Relaxed structures from a DFT study of Cl on O's site next to Cl on O's site in Al2O3 (R-3c)

They can include metastable forms, forms that only their symmetry keeps from distorting, and reference structures, such as a clean host or a free molecule. Many lattices were held, and may come from another functional. Learned potentials proposed many of the starting structures, and made any amorphous part.

A supercell with the defect (76 Al, 2 Cl and 112 O atoms, charge +2), relaxed in r2SCAN:
190
Lattice="4.7596 10.9917 -4.3321 7.1393 -9.6178 -4.3321 -11.8989 -1.374 -4.3321" pbc="T T T"
Al -0.017 -0.025 -11.061
Al -0.004 -2.748 -10.592
Al 2.395 1.358 -10.57
Al -2.378 1.387 -10.542
O 1.646 -2.858 -9.762
O 4.031 -1.278 -9.759
O 6.208 -0.015 -9.751
O -3.089 -5.35 -9.715
O -0.91 -4.114 -9.741
O -3.105 -2.843 -9.742
O -0.736 -1.257 -9.746
O -3.313 0.017 -9.737
O 1.458 -0.01 -9.735
O 4.03 1.243 -9.729
O -0.726 1.259 -9.743
O -3.111 2.868 -9.74
O 1.659 2.863 -9.741
O -0.92 4.13 -9.741
O -3.099 5.385 -9.749
O -3.194 -8.22 -9.527
Al 0.007 2.749 -8.979
Al -0.008 -5.515 -8.916
Al -2.391 -1.357 -8.908
Al 2.385 -1.381 -8.92
Al 7.136 -1.365 -8.908
Al -4.774 2.748 -8.915
Al 4.743 2.733 -8.898
Al -2.371 6.871 -8.905
Al -4.662 -5.225 -8.758
Al 2.333 -4.107 -8.455
Al -2.304 -4.083 -8.413
Al -4.779 0.006 -8.424
Al 0.008 -0.012 -8.429
Al 4.764 -0.008 -8.434
Al 9.513 -0.015 -8.416
Al -2.396 4.125 -8.433
Al 2.391 4.139 -8.41
Al -4.76 8.224 -8.426
Al -4.575 -8.204 -8.224
O -6.387 -8.341 -7.555
O 0.702 -6.767 -7.582
O -1.446 -5.485 -7.566
O 3.209 -5.527 -7.636
O 0.718 -4.233 -7.588
O 5.422 -4.228 -7.64
O -6.391 -2.627 -7.578
O -1.632 -2.601 -7.583
O 3.103 -2.648 -7.599
O 7.864 -2.627 -7.57
O 0.928 -1.378 -7.59
O 5.685 -1.376 -7.592
O 10.436 -1.378 -7.577
O -3.829 -1.345 -7.575
O -6.425 -0.106 -7.585
O -1.634 -0.075 -7.559
O 3.125 -0.136 -7.597
O 7.857 -0.099 -7.577
O -4.061 1.488 -7.602
O 0.746 1.488 -7.598
O 5.468 1.485 -7.576
O 10.199 1.485 -7.555
O -6.236 2.745 -7.582
O -1.464 2.735 -7.602
O 3.266 2.744 -7.552
O -4.044 4.008 -7.596
O 0.719 4.025 -7.594
O 5.454 4.012 -7.574
O -6.416 5.607 -7.588
O -1.637 5.58 -7.558
O 3.108 5.613 -7.563
O -3.832 6.858 -7.594
O 0.93 6.892 -7.578
O -6.419 8.129 -7.591
O -1.646 8.119 -7.578
O -4.027 9.706 -7.588
O -3.816 -9.661 -7.516
O -1.611 -8.377 -7.505
O -3.992 -6.673 -7.486
O -6.182 -5.431 -7.548
O -3.954 -4.148 -7.518
O 7.992 2.787 -7.545
Al 0.012 -2.744 -6.752
Al 4.755 -2.732 -6.754
Al 2.399 1.317 -6.77
Al -2.442 1.389 -6.781
Al -4.77 5.491 -6.762
Al 0.03 5.534 -6.757
Al -2.328 -6.862 -6.706
Al 2.303 -6.918 -6.74
Al -7.124 -6.845 -6.747
Al 9.523 -2.757 -6.724
Al -4.748 -2.701 -6.712
Al -7.163 1.379 -6.73
Al 7.109 1.38 -6.723
Al 4.75 5.5 -6.726
Al -2.386 9.6 -6.745
Al 0.004 2.75 -6.45
Al 4.515 -5.48 -6.389
Al 2.353 -9.642 -6.26
Al -0.007 -5.481 -6.258
Al -7.126 -1.371 -6.26
Al -2.369 -1.368 -6.262
Al 2.391 -1.403 -6.282
Al 7.149 -1.343 -6.266
Al -4.802 2.747 -6.277
Al 4.744 2.756 -6.253
Al -2.389 6.863 -6.267
Al 2.39 6.876 -6.253
Al 7.141 6.85 -6.253
Al -4.736 -5.476 -6.178
Al -9.587 2.681 -6.194
Cl 6.384 -8.146 -5.51
Cl 6.458 -5.493 -5.511
O 1.676 0.098 -5.47
O -3.137 2.615 -5.474
O 3.989 -9.745 -5.398
O 1.625 -8.145 -5.412
O -0.917 -6.861 -5.39
O 3.774 -6.869 -5.428
O -3.091 -5.591 -5.371
O 1.631 -5.602 -5.414
O -5.472 -3.997 -5.389
O -0.733 -4.005 -5.417
O 3.998 -3.997 -5.447
O -8.039 -2.76 -5.424
O 1.458 -2.761 -5.433
O -3.29 -2.718 -5.398
O 6.222 -2.678 -5.395
O -10.22 -1.521 -5.447
O -5.484 -1.479 -5.414
O -0.715 -1.493 -5.44
O 4.031 -1.484 -5.423
O -7.855 0.095 -5.411
O -3.097 0.126 -5.424
O 6.406 0.126 -5.418
O -5.689 1.372 -5.415
O 3.812 1.382 -5.416
O -7.877 2.627 -5.412
O 6.387 2.639 -5.415
O -5.508 4.235 -5.434
O 4.016 4.229 -5.406
O -3.323 5.487 -5.447
O 1.442 5.509 -5.431
O 6.209 5.489 -5.419
O -0.734 6.732 -5.418
O 4.028 6.747 -5.407
O 6.418 8.34 -5.421
O 1.646 8.352 -5.411
O 3.844 9.57 -5.442
O -0.83 1.461 -5.331
O 1.519 2.67 -5.317
O -0.706 4.11 -5.339
Al -2.376 -4.102 -4.562
Al 2.375 -4.112 -4.571
Al 0.045 -0.061 -4.641
Al -9.483 -0.034 -4.563
Al -4.785 -0.001 -4.576
Al 4.774 -0.009 -4.576
Al -2.457 4.108 -4.648
Al 4.761 8.22 -4.567
Al 4.538 -8.263 -4.455
Al 2.403 4.179 -4.548
Al 2.311 -6.826 -4.085
Al 0.001 -2.796 -4.114
Al -4.756 -2.739 -4.082
Al 4.762 -2.731 -4.095
Al -2.448 1.309 -4.104
Al 2.45 1.333 -4.09
Al -7.157 1.364 -4.085
Al 4.752 5.494 -4.077
Al -0.02 5.56 -4.089
Al -0.007 2.718 -3.907
O 0.775 1.185 -3.352
O -1.738 2.847 -3.367
O 3.116 -5.381 -3.255
O 0.928 -4.136 -3.251
O -1.639 -2.863 -3.25
O 3.13 -2.881 -3.258
O 0.799 -1.335 -3.308
O -1.44 -0.06 -3.306
O 3.325 -0.03 -3.258
O 0.917 4.144 -3.315
O -4.033 -1.258 -3.249
O -6.225 -0.014 -3.249
O -4.056 1.247 -3.249
O 3.079 2.846 -3.236
O 3.098 5.383 -3.239
Al -2.391 -1.388 -2.411
Al 2.457 -1.419 -2.406
Al 0.11 -0.237 -2.059
